Relaxed crystal structures

Rb2CrBrCl3 (Aea2), relaxed in r2SCAN+U+rVV10:
{"group": "Aea2", "cell": {"a": 7.157, "b": 7.157, "c": 16.132}, "sites": [["Rb", "4a", 0, 0, 0], ["Rb", "4a", 0, 0, 0.2749], ["Cr", "4a", 0, 0, 0.6317], ["Br", "4a", 0, 0, 0.7937], ["Cl", "4a", 0, 0, 0.4807], ["Cl", "8b", 0.2358, 0.2358, 0.6339]]}

RbCrCl3 (C2/c), relaxed in r2SCAN+U+rVV10:
{"group": "C2/c", "cell": {"a": 7.019, "b": 11.913, "c": 6.208, "beta": 92.21}, "sites": [["Rb", "4e", 0, 0.3347, 0.75], ["Cr", "4a", 0, 0, 0], ["Cl", "4e", 0, 0.1574, 0.25], ["Cl", "8f", 0.2496, 0.9147, 0.3068]]}

K2CrCl4 (Cmce), relaxed in r2SCAN+U+rVV10:
{"group": "Cmce", "cell": {"a": 15.159, "b": 7.056, "c": 7.056}, "sites": [["K", "8d", 0.3622, 0, 0], ["Cr", "4a", 0, 0, 0], ["Cl", "8d", 0.1607, 0, 0], ["Cl", "8f", 0, 0.2384, 0.2384]]}

CsCrBrCl2 (I4/mcm), relaxed in r2SCAN+U+rVV10:
{"group": "I4/mcm", "cell": {"a": 7.233, "c": 10.493}, "sites": [["Cs", "4a", 0, 0, 0.25], ["Cr", "4d", 0, 0.5, 0], ["Br", "4b", 0, 0.5, 0.25], ["Cl", "8h", 0.2342, 0.7342, 0]]}

RbCrBrCl2 (Ibam), relaxed in r2SCAN+U+rVV10:
{"group": "Ibam", "cell": {"a": 6.955, "b": 7.008, "c": 10.627}, "sites": [["Rb", "4a", 0, 0, 0.25], ["Cr", "4d", 0.5, 0, 0], ["Br", "4b", 0.5, 0, 0.25], ["Cl", "8j", 0.2268, 0.2115, 0]]}

CsCrBrCl2 (P4/mbm), relaxed in r2SCAN+U+rVV10:
{"group": "P4/mbm", "cell": {"a": 7.239, "c": 5.243}, "sites": [["Cs", "2b", 0, 0, 0.5], ["Cr", "2d", 0, 0.5, 0], ["Br", "2c", 0, 0.5, 0.5], ["Cl", "4g", 0.2339, 0.7339, 0]]}
